Relaxed structures: amorphous SiO2/HfO2 with an oxide layer of 50% Nb and 50% Pm

Each slab has the added oxide between SiO2 below and HfO2 above. Learned potentials melted, quenched and relaxed it. DFT then relaxed only its middle, for up to 12 steps.

A slab (Hf24Nb4O112Pm4Si24), relaxed in r2SCAN:
168
Lattice="10.5 0 0 0 10.5 0 0 0 30" pbc="T T F"
O 7.008 1.477 5.469
O 7.602 4.289 5.502
O 7.91 9.407 5.554
O 3.692 1.853 5.669
O 8.846 6.849 5.727
O 3.615 4.779 5.769
O 2.352 7.379 5.845
O 5.194 10.15 5.873
O 0.074 8.82 6.077
Si 6.789 10.482 6.113
Si 7.038 2.917 6.239
O 2.514 9.981 6.171
Si 9.007 8.393 6.28
Si 3.836 0.393 6.423
Si 3.943 3.288 6.424
Si 7.943 5.652 6.374
Si 2.973 6.073 6.592
Si 1.629 8.667 6.565
O 6.534 6.389 6.686
O 5.534 3.272 6.779
O 1.665 5.462 7.343
O 8.116 2.613 7.405
O 4.109 6.675 7.598
O 2.869 3.189 7.653
O 8.678 5.124 7.738
O 6.96 10.434 7.734
O 8.649 8.45 7.878
O 3.984 0.674 8.028
O 0.127 3.354 7.957
Si 5.672 6.67 8.018
Si 1.584 4.051 8.121
O 1.655 8.47 8.191
Si 9.042 3.619 8.253
O 6.181 8.06 8.713
Si 7.398 9.168 8.654
O 5.913 5.393 8.986
Si 4.003 0.375 9.64
O 1.696 4.37 9.706
Si 1.575 9.08 9.676
O 8.697 3.421 9.816
O 2.468 10.436 9.942
O 0.066 9.498 9.973
O 7.917 9.682 10.069
O 4.959 9.671 10.292
O 4.472 1.674 10.535
Si 5.917 5.45 10.598
O 2.209 7.945 10.645
O 7.184 6.407 10.871
Si 9.289 9.56 10.973
Si 7.759 3.15 11.079
O 6.34 3.976 11.074
O 7.089 1.695 11.226
Si 1.28 4.009 11.233
O 0.783 2.533 11.471
O 4.604 5.841 11.451
O 9.178 8.057 11.622
O 0.115 5.108 11.74
Si 5.554 1.699 11.78
Si 5.344 9.264 11.849
Si 7.833 7.316 12.03
O 9.443 0.185 12.052
O 2.622 4.223 12.133
Si 2.516 8.127 12.227
O 6.657 8.423 12.288
O 8.474 3.674 12.428
O 5.391 0.242 12.543
O 4.109 8.495 12.538
Si 3.517 5.433 12.673
Pm 0.886 0.823 12.879
Si 9.479 4.91 12.857
O 1.649 9.236 12.908
O 2.495 6.684 12.956
O 5.294 2.548 13.142
O 8.351 6.142 13.099
O 4.276 5.194 14.042
O 10.031 4.485 14.296
Pm 6.433 4.693 14.303
Nb 4.777 1.149 14.646
O 2.945 1.143 14.675
O 10.305 1.272 14.819
O 6.16 6.939 14.959
O 5.224 9.931 14.961
O 7.809 2.903 15.119
Pm 4.144 7.931 15.305
Nb 9.682 2.88 15.4
O 0.88 9.125 16.021
O 5.439 2.183 16.055
O 8.982 7.714 16.118
O 1.12 3.121 16.16
O 1.9 6.483 16.389
O 7.075 4.976 16.502
Pm 1.542 0.654 16.713
Hf 7.239 6.976 16.664
Nb 0.287 7.592 16.797
O 3.399 9.662 16.919
O 9.206 2.596 17.18
Hf 7.059 2.962 17.248
O 10.105 5.623 17.187
Hf 1.419 4.66 17.274
O 5.545 8.064 17.3
Nb 4.402 9.112 18.422
O 5.595 3.578 18.485
O 7.524 1.374 18.599
O 7.87 7.079 18.648
O 2.553 1.163 18.657
O 2.741 4.027 18.681
O 0.378 7.746 18.672
O 5.017 0.534 18.884
O 0.04 0.625 18.898
O 0.19 3.974 18.88
O 3.228 7.79 18.944
O 8.089 4.066 18.955
Hf 4.137 2.367 19.212
Hf 9.364 5.707 19.163
Hf 9.398 2.253 19.305
O 5.545 9.006 20.064
Hf 6.678 0.549 20.312
Hf 1.482 0.78 20.331
O 5.699 5.885 20.312
Hf 1.789 7.473 20.341
Hf 6.593 4.151 20.398
Hf 6.861 7.518 20.425
Hf 1.56 4.143 20.452
O 0.373 5.909 20.46
O 5.513 2.351 20.703
O 0.317 2.414 20.788
O 2.291 9.429 20.783
O 7.925 9.412 20.849
O 8.089 2.206 20.888
O 2.854 2.409 20.852
O 2.801 5.825 20.898
O 8.189 5.815 20.895
O 1.623 0.613 22.522
O 6.872 0.596 22.521
O 1.623 4.107 22.515
O 6.872 4.097 22.516
O 1.622 7.616 22.518
O 6.872 7.6 22.519
O 4.152 0.605 22.714
O 9.402 0.607 22.717
O 4.152 4.104 22.711
O 9.402 4.104 22.717
O 4.152 7.607 22.713
O 9.4 7.609 22.718
Hf 3.037 2.355 23
Hf 8.288 2.354 23.003
Hf 3.04 5.856 22.997
Hf 8.29 5.853 23.002
Hf 3.035 9.357 23.004
Hf 8.286 9.356 23.006
Hf 0.372 0.609 24.108
Hf 5.621 0.599 24.105
Hf 0.377 4.107 24.103
Hf 5.625 4.099 24.101
Hf 0.374 7.61 24.105
Hf 5.623 7.6 24.104
O 6.917 2.348 24.474
O 1.67 2.362 24.477
O 4.476 2.353 24.528
O 9.727 2.359 24.533
O 6.922 5.844 24.474
O 1.673 5.859 24.469
O 4.479 5.853 24.525
O 9.732 5.859 24.528
O 6.917 9.345 24.48
O 1.668 9.361 24.479
O 4.475 9.352 24.532
O 9.725 9.361 24.534

A slab (Hf24Nb4O112Pm4Si24), relaxed in r2SCAN:
168
Lattice="10.5 0 0 0 10.5 0 0 0 30" pbc="T T F"
O 9.705 2.914 5.441
O 0.666 5.363 5.359
O 2.442 7.147 5.729
O 4.953 0.424 5.8
O 10.183 0.298 5.868
O 7.594 1.298 5.879
O 0.193 8.203 5.966
O 2.316 9.972 5.966
Si 9.18 1.547 6.218
Si 10.303 4.247 6.175
O 4.221 5.457 6.207
Si 0.956 6.766 6.183
O 5.508 2.968 6.335
O 4.506 8.368 6.428
Si 0.749 9.684 6.431
Si 6.073 1.426 6.482
O 6.653 5.391 6.473
Si 3.874 9.891 6.503
O 9.153 5.271 6.634
Si 3.725 6.947 6.665
Si 5.353 4.503 6.852
O 0.578 3.699 7.496
Si 7.882 5.614 7.478
O 9.308 1.839 7.816
O 0.909 6.389 7.782
O 6.154 0.969 8.048
O 7.91 7.113 8.129
O 0.769 9.697 8.065
O 3.804 10.355 8.067
O 3.369 6.848 8.261
O 5.13 4.514 8.473
Si 10.492 2.656 8.592
O 7.689 4.542 8.699
Si 4.909 0.551 9.017
O 1.204 1.643 8.97
Si 2.011 6.292 8.967
O 4.114 2.169 9.233
Si 0.702 0.1 9.425
O 2.599 4.695 9.357
Si 3.957 3.767 9.49
Si 7.696 7.34 9.725
O 10.322 3.581 9.93
Si 6.49 4.619 9.904
O 9.721 0.453 10.046
O 6.455 6.243 10.109
O 1.628 7.039 10.287
O 9.088 6.843 10.391
O 5.089 0.021 10.479
O 7.077 8.567 10.508
O 1.386 9.664 10.59
O 4.981 4.22 10.677
O 7.354 3.939 11.134
O 7.451 0.804 11.404
Si 9.048 0.936 11.446
Si 1.478 8.213 11.391
Si 10.401 3.657 11.566
O 9.447 2.414 11.955
Si 9.434 6.658 11.97
O 9.968 5.115 12.126
Nb 5.739 0.635 12.247
Pm 5.96 7.349 12.152
O 0.171 7.724 12.245
O 2.845 8.217 12.274
O 1.305 3.393 12.402
O 5.572 2.512 12.521
O 9.694 0.003 12.594
Si 6.565 3.8 12.568
O 3.774 0.815 12.84
O 8.118 6.841 12.9
O 5.958 5.209 13.035
O 5.32 9.344 12.988
Nb 3.411 9.665 13.541
O 1.473 9.947 13.848
Si 0.065 0.276 13.897
O 7.562 3.456 13.86
O 6.739 0.725 14.01
Nb 1.835 3.407 14.293
O 2.815 5.025 14.308
O 0.523 1.7 14.504
Pm 7.117 5.63 15.072
O 9.803 9.94 15.067
Nb 7.01 2.072 15.212
O 3.134 2.402 15.187
O 4.879 6.547 15.225
O 3.655 9.681 15.325
Si 3.352 6.117 15.489
O 8.718 7.436 15.605
O 0.827 4.077 15.725
O 2.126 7.2 15.662
O 5.794 3.516 15.798
O 8.613 1.947 16.019
Si 8.954 8.963 16.051
Pm 1.615 10.068 16.333
O 8.973 4.78 16.354
Pm 0.129 6.389 16.521
O 7.635 9.743 16.508
O 5.899 1.191 16.767
Hf 4.335 2.488 16.787
O 3.234 5.229 16.913
Hf 9.955 3.055 16.986
O 10.18 8.784 17.199
O 3.176 0.877 17.532
O 0.11 1.018 17.572
Hf 6.644 10.268 18.152
O 4.32 3.509 18.547
O 8.92 3.377 18.606
O 1.306 3.496 18.561
O 5.037 8.971 18.705
Hf 2.71 4.946 18.777
O 1.071 6.385 18.806
O 8.169 8.855 18.793
O 1.652 9.389 18.827
Hf 9.885 10.204 18.876
O 8.081 0.81 19.133
Hf 3.52 10.387 19.211
O 5.328 0.955 19.412
O 3.373 6.556 19.901
O 6.605 6.529 19.979
Hf 1.566 7.824 20.115
Hf 8.517 2.504 20.242
O 10.323 1.095 20.332
Hf 1.256 2.512 20.339
Hf 4.771 2.634 20.312
Hf 5.012 7.664 20.294
O 2.981 1.344 20.425
Hf 8.097 7.741 20.36
O 10.159 8.598 20.566
O 6.649 3.319 20.731
O 3.026 3.873 20.753
O 3.258 8.961 20.8
O 10.153 3.672 20.898
O 6.635 8.967 20.888
O 1.4 7.756 22.439
O 4.894 7.754 22.45
O 8.393 7.757 22.443
O 1.391 2.506 22.457
O 4.894 2.503 22.452
O 8.393 2.507 22.452
O 1.399 5.031 22.641
O 4.897 5.031 22.642
O 8.397 5.034 22.64
O 1.397 10.286 22.636
O 4.898 10.282 22.649
O 8.395 10.284 22.643
Hf 3.147 3.915 22.936
Hf 6.647 3.917 22.931
Hf 10.146 3.919 22.936
Hf 3.146 9.168 22.928
Hf 6.647 9.169 22.933
Hf 10.146 9.171 22.922
Hf 1.396 1.251 24.037
Hf 4.897 1.254 24.038
Hf 8.397 1.255 24.036
Hf 1.399 6.508 24.025
Hf 4.898 6.502 24.032
Hf 8.398 6.507 24.028
O 3.146 2.547 24.412
O 6.644 2.548 24.407
O 10.14 2.551 24.414
O 3.141 7.8 24.403
O 6.65 7.797 24.405
O 10.148 7.802 24.393
O 3.143 0.105 24.456
O 6.649 0.105 24.464
O 10.149 0.107 24.453
O 3.149 5.357 24.457
O 6.648 5.355 24.456
O 10.148 5.362 24.455

A slab (Hf24Nb4O112Pm4Si24), relaxed in r2SCAN:
168
Lattice="10.5 0 0 0 10.5 0 0 0 30" pbc="T T F"
O 9.567 7.525 5.294
O 6.724 8.22 5.273
O 1.742 6.793 5.75
O 4.538 7.1 5.794
Si 8.147 7.855 6.062
Si 5.357 8.448 6.211
Si 0.199 6.823 6.273
O 7.968 3.675 6.443
O 10.166 5.298 6.522
Si 3.17 6.574 6.522
O 4.016 9.436 6.553
O 6.979 1.038 6.735
O 5.403 3.307 6.723
O 3.407 5.007 6.774
O 8.493 9.266 6.844
O 7.877 6.436 6.907
Si 6.842 2.643 7.071
Si 8.683 5.002 7.128
O 6.141 8.973 7.568
Si 7.304 10.127 7.556
Si 4.506 4.257 7.69
O 0.11 7.643 7.675
O 3.148 7.397 7.927
Si 3.329 9.028 8.002
O 1.824 9.548 8.251
O 5.345 5.358 8.603
O 6.963 2.756 8.681
O 3.683 3.305 8.701
O 8.854 4.557 8.702
Si 0.592 8.653 8.838
O 7.638 0.006 9.083
O 9.391 1.949 9.328
O 4.172 9.455 9.318
O 10.077 9.801 9.322
Si 8.338 3.21 9.436
Si 9.046 0.422 9.773
Si 3.081 3.539 10.193
Si 5.079 5.664 10.198
O 1.087 8.046 10.246
O 5.114 7.251 10.286
O 1.459 3.542 10.493
O 3.659 4.996 10.614
Si 4.524 8.659 10.727
O 2.137 0.103 10.963
O 8.066 3.55 10.954
O 3.669 2.293 11.063
O 6.139 5.115 11.258
Si 1.749 9.065 11.342
O 9.048 0.345 11.391
O 3.18 8.389 11.638
O 5.597 9.322 11.761
Si 2.816 1.231 11.935
Si 7.443 4.567 12.04
Si 0.925 3.408 12.056
O 8.334 5.879 12.463
O 0.636 9.258 12.532
O 1.591 2.015 12.638
O 9.948 3.4 12.604
O 8.756 8.5 12.582
Si 9.562 9.9 12.582
O 1.756 4.59 12.851
O 3.745 0.599 13.08
Si 5.836 8.958 13.346
O 7.115 3.738 13.381
Si 8.168 7.204 13.378
O 6.578 7.529 13.523
O 9.554 0.165 13.991
O 4.411 8.843 14.139
O 6.631 10.124 14.155
Pm 9.048 2.596 14.5
Si 3.717 10.278 14.49
Nb 2.186 4.147 14.621
O 3.816 3.394 14.662
O 8.913 7.129 14.826
O 2.219 10.205 15.035
Pm 0.289 8.962 15.1
O 4.63 6.048 15.184
O 0.931 2.93 15.328
Pm 6.005 4.086 15.316
O 1.894 5.833 15.411
Si 6.327 0.347 15.636
O 4.648 0.533 15.612
O 6.979 1.827 15.581
O 8.293 4.407 15.823
Hf 8.694 6.124 16.722
Nb 4.82 7.006 16.693
Pm 1.939 1.309 16.803
O 6.67 6.349 16.765
O 6.782 9.867 16.848
O 0.017 7.557 16.908
O 3.654 8.511 16.913
O 0.141 10.234 16.871
Hf 1.523 6.205 17.31
O 3.301 3.303 17.386
O 10.427 5.013 17.371
O 3.609 5.913 17.7
O 8.547 7.875 18.441
Hf 10.359 9.042 18.507
O 1.016 2.369 18.593
O 1.786 7.772 18.692
O 5.363 7.875 18.682
O 1.968 10.429 18.768
O 5.537 2.752 18.857
O 8.572 2.756 18.933
Nb 3.756 4.079 18.941
O 8.438 5.254 18.883
Hf 3.537 9.107 18.945
Hf 6.971 9.339 18.869
O 5.115 10.448 18.899
O 8.791 10.351 18.944
O 5.479 5.107 19.036
O 1.778 5.014 19.086
Hf 10.358 3.925 19.191
Nb 7.027 3.847 19.534
O 3.367 2.617 20.176
Hf 1.613 1.307 20.327
Hf 8.694 6.755 20.333
O 10.43 7.795 20.311
Hf 5.149 1.306 20.375
Hf 8.825 1.27 20.413
Hf 1.742 6.626 20.441
Hf 5.275 6.698 20.395
O 3.518 7.834 20.538
O 7.011 7.872 20.553
O 6.937 0.11 20.701
O 0.031 0.044 20.808
O 10.428 2.58 20.775
O 3.563 5.326 20.801
O 10.412 5.309 20.794
O 3.466 0.125 20.864
O 6.992 2.632 20.923
O 7.011 5.292 20.91
O 1.725 1.208 22.509
O 5.237 1.209 22.506
O 8.73 1.215 22.506
O 1.733 6.457 22.501
O 5.228 6.46 22.503
O 8.729 6.462 22.5
O 1.731 3.928 22.697
O 5.229 3.93 22.693
O 8.73 3.935 22.701
O 1.728 9.18 22.698
O 5.229 9.182 22.702
O 8.729 9.185 22.697
Hf 3.48 5.046 22.984
Hf 6.979 5.049 22.983
Hf 10.481 5.047 22.983
Hf 3.479 10.294 22.989
Hf 6.979 10.3 22.991
Hf 10.479 10.3 22.99
Hf 1.729 2.461 24.091
Hf 5.23 2.463 24.088
Hf 8.729 2.462 24.092
Hf 1.728 7.708 24.087
Hf 5.228 7.709 24.09
Hf 8.728 7.712 24.085
O 3.481 1.165 24.458
O 6.983 1.168 24.466
O 10.477 1.167 24.466
O 3.48 3.607 24.514
O 6.977 3.611 24.512
O 10.48 3.61 24.515
O 3.479 6.413 24.459
O 6.978 6.417 24.458
O 10.481 6.416 24.455
O 3.476 8.856 24.517
O 6.979 8.858 24.515
O 10.477 8.857 24.514

A slab (Hf24Nb4O112Pm4Si24), relaxed in r2SCAN:
168
Lattice="10.5 0 0 0 10.5 0 0 0 30" pbc="T T F"
O 8.241 4.316 5.331
O 5.349 4.508 5.464
O 0.232 5.026 5.451
O 10.277 2.437 5.853
O 2.716 5.594 5.864
O 0.695 7.567 5.921
Si 9.689 3.949 6.037
Si 6.854 4.629 6.146
O 0.072 10.287 6.099
O 8.18 1.117 6.293
Si 1.188 6.043 6.268
O 2.595 9.152 6.28
Si 3.985 4.705 6.39
O 5.634 1.477 6.513
O 3.477 3.138 6.628
Si 0.996 9.025 6.588
Si 9.772 1.103 6.651
O 6.851 6.189 6.656
O 5.046 8.304 7.092
Si 7.044 1.832 7.208
Si 4.295 1.884 7.325
O 6.988 3.467 7.297
Si 3.743 9.258 7.429
O 3.729 0.395 7.643
O 4.532 5.652 7.64
Si 5.669 6.847 7.595
O 9.613 4.097 7.664
O 0.929 5.877 7.879
O 0.747 9.041 8.198
O 9.845 1.242 8.303
O 7.288 1.22 8.704
O 4.702 2.615 8.71
Si 10.188 5.199 8.702
O 3.22 8.6 8.822
O 8.946 6.193 8.987
O 6.398 7.083 9.02
Si 8.745 1.046 9.49
Si 1.731 9.095 9.48
O 2.719 3.942 9.658
Si 7.719 6.681 9.912
Si 4.119 3.255 10.047
O 0.133 4.391 9.996
O 2.161 0.044 10.141
O 9.14 10.158 10.205
O 0.702 8.44 10.582
O 8.828 2.134 10.691
Si 1.53 4.22 10.739
O 8.42 7.859 10.763
O 7.254 5.621 11.033
O 4.934 4.162 11.126
Si 9.652 8.868 11.068
O 4.075 1.997 11.212
O 1.721 5.6 11.552
Nb 2.145 1.058 11.747
O 1.556 2.891 11.663
O 6.619 2.428 11.974
Si 8.197 2.264 12.184
Si 5.137 2.911 12.213
O 0.579 0.536 12.328
O 9.702 8.987 12.676
O 8.813 3.588 12.934
Nb 7.233 6.103 12.92
O 8.359 1.01 13.163
Si 1.865 5.551 13.16
O 6.477 7.703 13.232
O 3.091 0.414 13.277
O 3.331 4.999 13.423
O 8.918 6.285 13.567
O 4.738 2.884 13.757
O 0.688 4.625 13.759
Hf 9.844 0.002 13.942
O 1.711 6.975 13.927
Si 9.921 3.691 14.141
O 6.137 5.127 14.099
O 10.476 2.179 14.432
Si 2.726 10.333 14.763
O 3.271 8.808 14.864
Nb 4.32 4.39 14.987
O 1.151 10.486 15.058
Si 2.577 7.367 15.312
O 3.873 6.381 15.528
Pm 9.854 6.994 15.493
Pm 5.878 7.764 15.481
O 9.065 9.378 15.456
O 9.431 4.241 15.579
O 6.255 10 15.732
O 2.842 3.648 15.752
O 3.362 0.765 15.962
O 7.686 6.514 16.242
Pm 1.191 2.171 16.319
O 1.446 7.378 16.415
O 5.467 4.267 16.657
Pm 7.776 3.431 17.018
Hf 7.976 10.219 16.97
Hf 4.898 0.115 17.108
O 9.359 1.385 17.152
O 4.569 8.603 17.21
O 6.598 1.179 17.539
O 7.081 8.475 17.713
Si 7.824 6.857 17.846
O 9.347 7.707 17.918
O 8.74 5.379 18.244
O 0.201 3.134 18.493
O 3.584 3.268 18.641
Hf 4.986 4.685 18.635
O 6.378 6.392 18.642
O 0.881 10.028 18.709
O 8.839 10.126 18.937
O 6.736 3.706 19.045
O 4.14 10.158 18.994
O 3.799 6.361 19.115
Hf 5.144 8.076 19.09
Hf 10.269 1.21 19.174
O 0.636 6.642 19.412
Nb 10.374 8.497 19.357
Hf 10.24 4.809 19.488
O 1.63 1.436 20.121
O 6.456 8.881 20.305
Hf 2.819 10.196 20.445
Hf 2.906 2.975 20.454
Hf 2.413 6.694 20.54
O 1.72 4.685 20.578
O 1.5 8.531 20.61
O 6.743 1.466 20.742
Hf 7.732 10.236 20.659
O 4.834 4.284 20.832
O 9.002 4.456 20.925
O 3.942 8.236 20.898
O 9.337 8.524 20.886
O 9.438 1.181 20.95
Hf 6.846 3.341 20.968
O 3.963 1.303 21.087
O 2.899 3.009 22.633
O 8.148 3.003 22.634
O 2.897 6.504 22.633
O 8.147 6.507 22.633
O 2.897 10.003 22.632
O 8.147 10.005 22.634
O 0.178 3.004 22.829
O 5.426 3.004 22.831
O 0.176 6.5 22.83
O 5.426 6.506 22.828
O 0.174 10.003 22.829
O 5.427 10.005 22.83
Hf 4.315 1.254 23.114
Hf 9.563 1.254 23.116
Hf 4.312 4.755 23.116
Hf 9.563 4.752 23.116
Hf 4.312 8.255 23.115
Hf 9.562 8.251 23.115
Hf 1.65 3.003 24.219
Hf 6.9 3.004 24.22
Hf 1.65 6.501 24.219
Hf 6.899 6.505 24.218
Hf 1.649 10.002 24.216
Hf 6.901 10.004 24.22
O 0.505 1.254 24.642
O 2.947 1.256 24.584
O 5.755 1.254 24.645
O 8.197 1.257 24.591
O 0.503 4.752 24.646
O 2.946 4.757 24.591
O 5.753 4.756 24.643
O 8.194 4.755 24.588
O 0.506 8.252 24.64
O 2.947 8.254 24.59
O 5.755 8.257 24.642
O 8.198 8.254 24.591

A slab (Hf24Nb4O112Pm4Si24), relaxed in r2SCAN:
168
Lattice="10.5 0 0 0 10.5 0 0 0 30" pbc="T T F"
O 6.974 1.133 5.439
O 4.211 0.313 5.62
O 9.504 0.503 5.629
O 8.792 3.213 5.629
O 1.548 0.157 5.663
Si 8.408 1.641 6.028
O 10.424 8.464 6.157
Si 5.689 0.572 6.29
Si 2.854 0.858 6.335
O 9.564 5.928 6.277
Si 0.152 10.073 6.323
O 3.076 2.492 6.41
Si 8.686 4.574 6.574
O 7.142 5.053 6.556
O 6.045 9.573 6.784
Si 9.586 7.378 7.054
O 4.683 4.481 7.173
O 8.088 7.968 7.153
O 5.433 1.809 7.326
Si 4.251 2.934 7.472
Si 5.97 5.375 7.62
O 8.391 1.663 7.662
O 5.741 6.997 7.699
Si 6.633 8.383 7.697
O 2.651 0.529 7.946
O 0.504 2.255 8.001
O 0.215 10.229 7.958
O 9.149 4.119 8.068
Si 9.465 2.589 8.464
Si 1.196 0.878 8.579
O 10.138 7.206 8.588
O 3.826 2.789 9.012
O 6.43 4.784 9.055
O 6.766 9.087 9.139
O 9.241 2.262 10.015
O 2.379 4.502 10.057
O 1.313 1.081 10.191
Si 10.156 7.134 10.197
Si 3.619 3.52 10.394
O 7.089 0.698 10.543
Si 6.237 4.937 10.648
Si 6.432 9.705 10.628
O 0.21 5.712 10.713
O 0.696 8.272 10.69
O 8.755 7.224 10.942
Si 8.572 1.139 10.975
O 4.777 4.385 11.03
O 6.338 6.457 11.117
O 9.536 10.383 11.129
O 4.9 9.838 11.163
Si 1.474 4.976 11.296
O 7.255 3.947 11.403
Si 1.595 2.041 11.524
O 3.162 2.394 11.481
O 7.102 8.876 11.84
O 0.887 3.519 11.881
Nb 0.666 9.699 11.94
Si 7.476 7.299 11.957
O 2.538 9.743 12.096
O 2.404 5.777 12.321
O 8.462 1.909 12.421
Si 4.076 9.485 12.544
O 0.912 1.172 12.669
Si 7.288 3.05 12.752
O 4.145 7.87 12.862
O 5.926 2.29 13.122
Si 3.367 6.545 13.418
O 7.559 6.778 13.448
O 0.077 9.044 13.486
O 7.997 3.85 13.938
O 4.374 10.341 13.911
Pm 10.113 2.707 13.983
O 4.333 5.567 14.222
O 2.212 7.138 14.43
O 3.197 2.577 14.748
Nb 4.867 1.948 14.751
O 9.933 0.665 14.876
O 0.628 4.89 15.129
Pm 6.854 5.53 15.196
Si 1.053 6.5 15.393
O 10.311 7.471 15.449
Nb 10.338 9.491 15.462
O 5.568 3.448 15.597
O 9.27 2.911 16.113
O 6.004 8.863 16.215
Pm 3.822 9.422 16.198
O 1.489 9.746 16.184
Pm 3.509 4.482 16.282
O 4.993 0.963 16.433
O 8.703 9.324 16.51
O 5.235 6.044 16.797
O 1.862 6.332 16.795
Nb 10.244 4.172 16.884
O 8.813 5.527 16.859
Si 7.238 9.22 17.119
O 1.494 3.124 17.181
O 7.087 0.046 18.134
O 3.388 0.19 18.281
O 7.246 8.054 18.334
O 3.734 2.752 18.401
O 3.545 8.005 18.427
O 0 0.468 18.483
Hf 1.795 1.512 18.529
O 9.916 3.029 18.548
Hf 5.247 1.393 18.552
O 6.961 2.592 18.561
O 0.119 5.416 18.58
O 3.446 5.381 18.569
O 0.024 7.936 18.638
Hf 5.19 6.487 18.709
O 7.01 5.548 18.76
Hf 8.818 6.511 18.804
Hf 8.693 1.421 18.868
Hf 1.787 6.648 18.862
Hf 3.49 9.319 19.99
Hf 0.053 9.373 20.013
O 5.3 10.399 19.987
Hf 3.528 3.964 20.069
Hf 6.97 3.999 20.084
Hf 7.011 9.181 20.108
Hf 0.043 4.071 20.168
O 1.788 10.43 20.17
O 8.699 10.375 20.209
O 1.709 2.59 20.283
O 5.2 5.09 20.304
O 8.809 5.111 20.332
O 1.781 5.172 20.387
O 5.337 7.869 20.43
O 5.22 2.555 20.49
O 8.648 7.816 20.504
O 1.837 7.917 20.496
O 8.684 2.525 20.576
O 0 3.719 22.173
O 3.492 3.72 22.17
O 7.004 3.717 22.172
O 3.496 8.967 22.165
O 7.004 8.967 22.166
O 10.499 8.968 22.166
O 3.495 1.19 22.364
O 7 1.19 22.362
O 10.497 1.191 22.367
O 3.498 6.439 22.365
O 6.997 6.438 22.361
O 10.496 6.438 22.365
Hf 5.247 2.304 22.649
Hf 1.746 7.553 22.647
Hf 5.248 7.554 22.649
Hf 8.747 7.556 22.647
Hf 1.746 2.306 22.656
Hf 8.749 2.308 22.654
Hf 3.496 4.968 23.756
Hf 6.997 4.97 23.755
Hf 10.496 4.969 23.758
Hf 3.496 10.215 23.751
Hf 6.999 10.219 23.751
Hf 10.497 10.216 23.753
O 1.749 3.672 24.132
O 5.244 3.673 24.12
O 8.752 3.673 24.131
O 1.749 8.919 24.121
O 5.248 8.922 24.12
O 8.75 8.922 24.123
O 1.746 0.862 24.182
O 5.248 0.863 24.174
O 8.746 0.865 24.181
O 1.746 6.115 24.179
O 5.248 6.116 24.182
O 8.743 6.117 24.179
